Relaxed structures from a DFT study of N on O's site in amorphous In-Ga-Zn oxide (In:Ga:Zn = 1:3:2)

They can include metastable forms and reference structures, such as a clean host or a free molecule. Learned potentials proposed many of the starting structures, and made any amorphous part.

A periodic cell (Ga36In12NO95Zn24, charge -1), relaxed in HSE06:
168
Lattice="12.7676 0 0 0 12.7676 0 0 0 12.7676" pbc="T T T"
O 8.804 6.477 0.194
O 11.322 0.335 0.325
O 3.469 4.475 0.401
Ga 9.007 3.868 0.524
Ga 7.223 7.403 0.456
In 12.423 4.362 0.598
O 5.705 6.324 0.597
O 4.261 9.106 0.719
O 7.232 9.37 0.796
Zn 9.428 0.275 1.014
O 0.458 8.473 1.001
Ga 2.341 9.155 1.058
Ga 11.74 9.508 1.139
Ga 8.836 10.213 1.103
O 6.707 0.761 1.213
Ga 12.565 1.388 1.169
O 11.543 6.333 1.296
O 9.01 2.12 1.365
O 2.521 7.269 1.421
O 10.03 8.85 1.399
O 6.631 3.84 1.51
Zn 2.449 12.302 1.591
Ga 5.479 12.296 1.646
O 1.169 5.197 1.775
Zn 4.375 7.02 1.918
Zn 5.633 9.542 1.945
Ga 0.497 6.92 2.047
Ga 7.288 2.248 2.055
O 2.587 2.578 2.066
O 11.898 2.876 2.059
In 9.597 6.669 2.21
O 0.793 0.37 2.318
O 9.403 4.514 2.289
O 2.217 10.506 2.331
O 7.491 7.067 2.437
O 9.037 11.502 2.443
Ga 2.714 4.347 2.452
O 4.058 0.072 2.649
Zn 6.33 5.28 2.694
O 11.88 10.314 2.782
O 4.234 5.325 3.018
O 5.96 11.11 2.974
Ga 10.573 3.418 3.221
O 5.212 8.239 3.326
Zn 1.992 1.604 3.605
In 0.772 11.341 3.635
O 0.219 7.613 3.777
Zn 10.419 11.375 3.806
O 7.114 2.054 3.879
Zn 11.318 8.599 3.907
Zn 7.606 11.054 3.943
Ga 6.847 7.658 4.147
O 1.911 4.638 4.201
O 9.981 7.207 4.159
O 10.134 1.931 4.273
Ga 4.091 12.036 4.34
O 11.424 4.441 4.538
O 6.616 5.828 4.562
O 7.794 9.193 4.597
O 2.263 12.576 4.623
Zn 3.407 5.832 4.694
Zn 5.42 1.861 4.801
O 2.915 7.689 4.785
O 11.938 12.228 4.753
Ga 8.487 1.439 4.903
Ga 4.345 8.781 4.895
O 3.584 2.363 4.968
Ga 0.409 4.04 4.984
O 8.655 12.316 5.016
O 0.662 2.175 5.095
Ga 1.226 8.185 5.21
O 10.654 9.909 5.185
O 3.758 10.438 5.239
Zn 10.053 5.702 5.444
O 5.46 12.755 5.385
O 0.993 10.043 5.468
In 11.628 1.27 5.654
O 8.673 4.343 5.913
O 5.701 8.035 5.862
Ga 6.924 4.803 6.029
In 9.177 8.804 6.083
Zn 2.297 1.148 6.236
O 5.762 3.318 6.322
Ga 3.834 3.473 6.443
In 11.929 10.958 6.544
O 3.436 5.265 6.569
Ga 2.341 10.995 6.578
O 8.408 1.617 6.747
O 0.472 4.632 6.758
O 1.001 7.405 6.849
O 9.746 7.06 6.888
Ga 8.792 12.239 6.895
O 3.354 12.457 7.082
Ga 5.213 12.337 7.25
O 10.601 12.601 7.187
Ga 1.811 5.81 7.313
O 0.797 12.141 7.325
O 11.343 2.368 7.37
Zn 9.374 3.31 7.421
O 8.86 10.353 7.509
O 2.768 2.544 7.608
O 6.437 5.717 7.596
Ga 5.807 7.455 7.561
Zn 6.732 2.068 7.695
O 7.148 12.189 7.695
O 5.252 10.535 7.916
Ga 12.168 3.877 8.049
O 11.757 9.532 7.979
O 2.365 9.839 8.068
O 10.47 4.68 8.295
O 5.311 1.077 8.425
O 7.061 8.506 8.44
Zn 0.707 8.683 8.365
Ga 7.084 10.417 8.383
O 4.335 7.681 8.608
Zn 10.916 0.971 8.847
Ga 4.005 9.505 8.832
In 10.041 6.667 8.868
O 7.576 3.334 8.959
O 1.957 5.807 9.103
Zn 10.262 10.038 9.065
Ga 1.109 12.211 9.138
In 3.562 1.589 9.265
Ga 6.856 5.018 9.304
N 12.717 3.955 9.815
Zn 3.776 6.101 9.765
O 8.167 6.176 9.813
O 2.796 12.473 9.792
O 12.714 0.818 9.945
O 9.532 8.481 9.922
O 9.983 2.243 10.02
O 10.157 11.904 9.954
Ga 7.779 7.986 10.083
O 0.61 7.975 10.178
O 7.427 10.65 10.224
O 0.305 10.963 10.178
O 5.355 5.011 10.324
Ga 0.461 5.938 10.273
Zn 10.843 3.993 10.413
Ga 8.26 2.491 10.509
O 11.313 6.226 10.458
Ga 0.673 2.475 10.639
O 4.432 9.879 10.599
O 2.497 2.542 10.682
Ga 8.528 11.978 10.825
O 7.616 0.801 10.882
Ga 0.523 9.424 11.252
O 3.301 6.881 11.439
In 11.711 12.059 11.377
O 6.601 8.119 11.47
In 3.375 11.446 11.533
Zn 6.281 10.173 11.748
Zn 4.548 8.198 11.767
O 7.802 3.655 11.863
O 4.962 2.374 12.003
O 0.823 5.555 12.02
Zn 6.103 0.89 12.075
Zn 10.557 6.422 12.186
O 2.008 9.994 12.184
O 11.8 10.119 12.198
O 10.567 4.254 12.352
In 5.587 4.362 12.389
O 0.554 2.472 12.564
O 8.961 11.544 12.565
O 5.339 11.762 12.574
O 2.716 0.259 12.667
In 2.979 2.356 12.747
Ga 2.447 5.969 12.745
